Relaxed surfaces of CuAu2Ti3 (Pmma)

Miller indices refer to the conventional cell with roughly a = 4.5 Å, b = 8.5 Å, c = 4.8 Å. A slab's termination, or an adsorbate's site, needn't be the most stable one. Unless it was free, the lattice is the bulk crystal's, which may come from another functional.

A (001) slab (16 Au, 8 Cu and 24 Ti atoms), relaxed in PBEsol:
48
Lattice="4.5873 0 0 0 8.2289 0 0 0 32.6517" pbc="T T F"
Au 1.147 1.454 7.514
Au 1.147 6.775 7.514
Cu 1.147 4.114 7.63
Ti 3.44 0 8.052
Ti 3.44 2.834 8.074
Ti 3.44 5.395 8.074
Ti 1.147 0 9.86
Ti 1.147 2.83 9.915
Ti 1.147 5.399 9.915
Au 3.44 1.426 10.545
Au 3.44 6.803 10.545
Cu 3.44 4.114 10.638
Au 1.147 1.432 12.322
Cu 1.147 4.114 12.251
Au 1.147 6.797 12.322
Ti 3.44 0 12.986
Ti 3.44 2.831 12.954
Ti 3.44 5.398 12.954
Ti 1.147 0 14.78
Ti 1.147 2.836 14.798
Ti 1.147 5.393 14.798
Au 3.44 1.437 15.439
Au 3.44 6.792 15.439
Cu 3.44 4.114 15.52
Cu 1.147 4.114 17.132
Au 1.147 1.437 17.213
Au 1.147 6.792 17.213
Ti 3.44 0 17.872
Ti 3.44 2.836 17.854
Ti 3.44 5.393 17.854
Ti 1.147 0 19.666
Ti 1.147 2.831 19.697
Ti 1.147 5.398 19.697
Au 3.44 1.432 20.329
Au 3.44 6.797 20.329
Cu 3.44 4.114 20.401
Cu 1.147 4.114 22.013
Au 1.147 1.426 22.107
Au 1.147 6.803 22.107
Ti 3.44 2.83 22.737
Ti 3.44 5.399 22.737
Ti 3.44 0 22.791
Ti 1.147 0 24.599
Ti 1.147 2.834 24.578
Ti 1.147 5.395 24.578
Cu 3.44 4.114 25.022
Au 3.44 1.454 25.138
Au 3.44 6.775 25.138

A (100) slab (24 Au, 12 Cu and 36 Ti atoms), relaxed in PBEsol:
72
Lattice="8.2289 0 0 0 9.7824 0 0 0 26.1683" pbc="T T F"
Au 1.449 3.922 7.303
Au 6.78 3.922 7.303
Au 1.449 8.814 7.303
Au 6.78 8.814 7.303
Ti 0 1.505 7.363
Ti 2.816 1.485 7.397
Ti 5.413 1.485 7.397
Cu 4.114 3.991 7.446
Ti 0 6.396 7.363
Ti 2.816 6.376 7.397
Ti 5.413 6.376 7.397
Cu 4.114 8.882 7.446
Ti 0 3.343 9.571
Ti 2.826 3.36 9.625
Ti 5.403 3.36 9.625
Ti 0 8.234 9.571
Ti 2.826 8.252 9.625
Ti 5.403 8.252 9.625
Cu 4.114 0.827 9.683
Au 1.426 0.887 9.662
Au 6.802 0.887 9.662
Cu 4.114 5.718 9.683
Au 1.426 5.778 9.662
Au 6.802 5.778 9.662
Au 1.429 3.999 11.914
Au 6.8 3.999 11.914
Cu 4.114 4.075 11.915
Au 1.429 8.89 11.914
Au 6.8 8.89 11.914
Cu 4.114 8.966 11.915
Ti 0 1.547 11.952
Ti 2.836 1.516 11.959
Ti 5.393 1.516 11.959
Ti 0 6.438 11.952
Ti 2.836 6.407 11.959
Ti 5.393 6.407 11.959
Ti 0 3.345 14.216
Ti 2.836 3.375 14.209
Ti 5.393 3.375 14.209
Ti 0 8.236 14.216
Ti 2.836 8.266 14.209
Ti 5.393 8.266 14.209
Cu 4.114 0.816 14.253
Au 1.429 0.892 14.254
Au 6.8 0.892 14.254
Cu 4.114 5.708 14.253
Au 1.429 5.784 14.254
Au 6.8 5.784 14.254
Ti 2.826 1.531 16.543
Ti 5.403 1.531 16.543
Au 1.426 4.004 16.507
Au 6.802 4.004 16.507
Cu 4.114 4.064 16.485
Ti 2.826 6.422 16.543
Ti 5.403 6.422 16.543
Au 1.426 8.895 16.507
Au 6.802 8.895 16.507
Cu 4.114 8.956 16.485
Ti 0 1.548 16.597
Ti 0 6.439 16.597
Cu 4.114 0.901 18.722
Cu 4.114 5.792 18.722
Ti 0 3.386 18.805
Ti 2.816 3.406 18.772
Ti 5.413 3.406 18.772
Ti 0 8.277 18.805
Ti 2.816 8.297 18.772
Ti 5.413 8.297 18.772
Au 1.449 0.969 18.865
Au 6.78 0.969 18.865
Au 1.449 5.86 18.865
Au 6.78 5.86 18.865

A (010) slab (16 Au, 8 Cu and 24 Ti atoms), relaxed in PBEsol with the first 16 atoms held:
48
Lattice="4.5873 0 0 0 9.7824 0 0 0 29.7241" pbc="T T F"
Ti 1.147 1.524 12.744
Ti 3.44 3.368 12.744
Ti 1.147 6.415 12.744
Ti 3.44 8.259 12.744
Au 3.44 0.887 14.145
Au 1.147 4.004 14.145
Au 3.44 5.778 14.145
Au 1.147 8.896 14.145
Ti 1.147 1.548 15.579
Ti 3.44 3.343 15.579
Ti 1.147 6.439 15.579
Ti 3.44 8.234 15.579
Au 3.44 0.887 17.013
Au 1.147 4.004 17.013
Au 3.44 5.778 17.013
Au 1.147 8.896 17.013
Ti 1.147 1.571 7.584
Ti 3.44 3.32 7.584
Ti 1.147 6.462 7.584
Ti 3.44 8.212 7.584
Au 3.44 0.865 8.745
Au 1.147 4.027 8.745
Au 3.44 5.756 8.745
Au 1.147 8.918 8.745
Ti 1.147 1.541 10.223
Ti 3.44 3.35 10.223
Ti 1.147 6.432 10.223
Ti 3.44 8.242 10.223
Cu 3.44 0.805 11.47
Cu 1.147 4.086 11.47
Cu 3.44 5.697 11.47
Cu 1.147 8.977 11.47
Ti 1.147 1.526 18.432
Ti 3.44 3.365 18.432
Ti 1.147 6.417 18.432
Ti 3.44 8.256 18.432
Cu 3.44 0.808 19.67
Cu 1.147 4.083 19.67
Cu 3.44 5.699 19.67
Cu 1.147 8.975 19.67
Ti 1.147 1.445 21.05
Ti 3.44 3.446 21.05
Ti 1.147 6.336 21.05
Ti 3.44 8.337 21.05
Au 3.44 0.988 22.404
Au 1.147 3.903 22.404
Au 3.44 5.879 22.404
Au 1.147 8.794 22.404

A (021) slab (16 Au, 8 Cu and 24 Ti atoms), relaxed in PBEsol:
48
Lattice="4.5873 0 0 0 12.7832 0 0 0 27.2919" pbc="T T F"
Ti 3.44 8.003 7.565
Au 3.44 5.313 7.937
Cu 1.147 9.122 8.141
Ti 3.44 2.566 8.483
Ti 1.147 6.582 8.596
Au 3.44 12.574 8.829
Au 1.147 3.844 8.914
Ti 3.44 9.804 9.378
Ti 1.147 1.087 9.52
Au 1.147 11.138 9.812
Cu 3.44 7.025 10.067
Ti 3.44 4.398 10.464
Ti 1.147 8.335 10.576
Cu 1.147 5.744 11.044
Au 3.44 1.65 11.082
Ti 3.44 11.594 11.402
Ti 1.147 3.011 11.638
Au 3.44 8.789 12.037
Au 1.147 0.237 12.114
Ti 3.44 6.033 12.485
Ti 1.147 10.249 12.564
Cu 3.44 3.28 13.162
Au 1.147 7.427 13.165
Ti 3.44 0.642 13.641
Ti 1.147 4.655 13.65
Cu 1.147 2.016 14.129
Au 3.44 10.654 14.128
Ti 3.44 7.832 14.728
Ti 1.147 12.048 14.808
Au 3.44 5.059 15.178
Au 1.147 9.292 15.256
Ti 3.44 2.286 15.653
Ti 1.147 6.486 15.89
Au 1.147 3.646 16.21
Cu 3.44 12.336 16.248
Ti 3.44 9.746 16.716
Ti 1.147 0.899 16.828
Cu 1.147 11.056 17.225
Au 3.44 6.942 17.479
Ti 3.44 4.21 17.771
Ti 1.147 8.276 17.914
Au 3.44 1.453 18.378
Au 1.147 5.506 18.462
Ti 3.44 11.498 18.697
Ti 1.147 2.731 18.809
Cu 3.44 8.958 19.151
Au 1.147 12.767 19.356
Ti 1.147 10.077 19.727

A (010) slab (32 Au, 16 Cu and 48 Ti atoms), relaxed in PBEsol:
96
Lattice="4.5873 0 0 0 19.5649 0 0 0 31.1579" pbc="T T F"
Ti 1.147 11.248 7.603
Ti 3.44 13.047 7.632
Ti 1.147 16.3 7.633
Ti 3.44 18.1 7.602
Au 1.147 3.889 8.695
Au 3.44 5.893 8.696
Au 3.44 10.522 8.72
Au 1.147 13.803 8.731
Au 3.44 15.545 8.731
Au 1.147 18.826 8.719
Au 3.44 1.063 8.874
Au 1.147 8.72 8.874
Ti 3.44 3.553 10.093
Ti 1.147 6.229 10.093
Ti 1.147 11.203 10.14
Ti 3.44 18.144 10.14
Ti 1.147 1.6 10.217
Ti 3.44 8.183 10.217
Ti 3.44 13.059 10.212
Ti 1.147 16.288 10.212
Cu 1.147 13.874 11.429
Cu 3.44 15.473 11.429
Cu 3.44 0.882 11.535
Cu 1.147 4.072 11.533
Cu 3.44 5.71 11.533
Cu 1.147 8.9 11.535
Cu 3.44 10.505 11.465
Cu 1.147 18.842 11.465
Ti 3.44 3.377 12.736
Ti 1.147 6.405 12.736
Ti 1.147 11.287 12.669
Ti 3.44 13.128 12.717
Ti 1.147 16.219 12.717
Ti 3.44 18.059 12.668
Ti 1.147 1.556 12.822
Ti 3.44 8.226 12.822
Au 3.44 10.67 14.132
Au 1.147 13.784 14.105
Au 3.44 15.562 14.105
Au 1.147 18.677 14.132
Au 3.44 0.883 14.179
Au 1.147 4.016 14.197
Au 3.44 5.766 14.197
Au 1.147 8.9 14.179
Ti 1.147 1.556 15.593
Ti 3.44 3.338 15.594
Ti 1.147 6.444 15.594
Ti 3.44 8.226 15.593
Ti 1.147 11.338 15.565
Ti 3.44 13.121 15.564
Ti 1.147 16.226 15.564
Ti 3.44 18.009 15.565
Au 3.44 0.887 17.025
Au 1.147 8.895 17.026
Au 3.44 10.665 16.979
Au 1.147 13.798 16.961
Au 3.44 15.549 16.961
Au 1.147 18.682 16.979
Au 1.147 4.002 17.053
Au 3.44 5.78 17.053
Ti 1.147 11.339 18.336
Ti 3.44 18.009 18.335
Ti 3.44 3.345 18.441
Ti 1.147 6.437 18.441
Ti 3.44 13.159 18.422
Ti 1.147 16.188 18.422
Ti 1.147 1.505 18.489
Ti 3.44 8.277 18.49
Cu 3.44 10.665 19.623
Cu 1.147 13.854 19.625
Cu 3.44 15.493 19.625
Cu 1.147 18.682 19.623
Cu 3.44 0.723 19.693
Cu 1.147 4.092 19.729
Cu 3.44 5.69 19.729
Cu 1.147 9.06 19.693
Ti 3.44 3.277 20.946
Ti 1.147 6.506 20.946
Ti 1.147 11.382 20.94
Ti 3.44 17.965 20.94
Ti 1.147 1.421 21.018
Ti 3.44 8.362 21.018
Ti 3.44 13.336 21.065
Ti 1.147 16.012 21.065
Au 3.44 10.845 22.284
Au 1.147 18.502 22.284
Au 3.44 0.739 22.438
Au 1.147 4.02 22.427
Au 3.44 5.762 22.427
Au 1.147 9.043 22.439
Au 1.147 13.672 22.462
Au 3.44 15.675 22.462
Ti 3.44 3.265 23.526
Ti 1.147 6.518 23.525
Ti 1.147 1.465 23.555
Ti 3.44 8.317 23.555
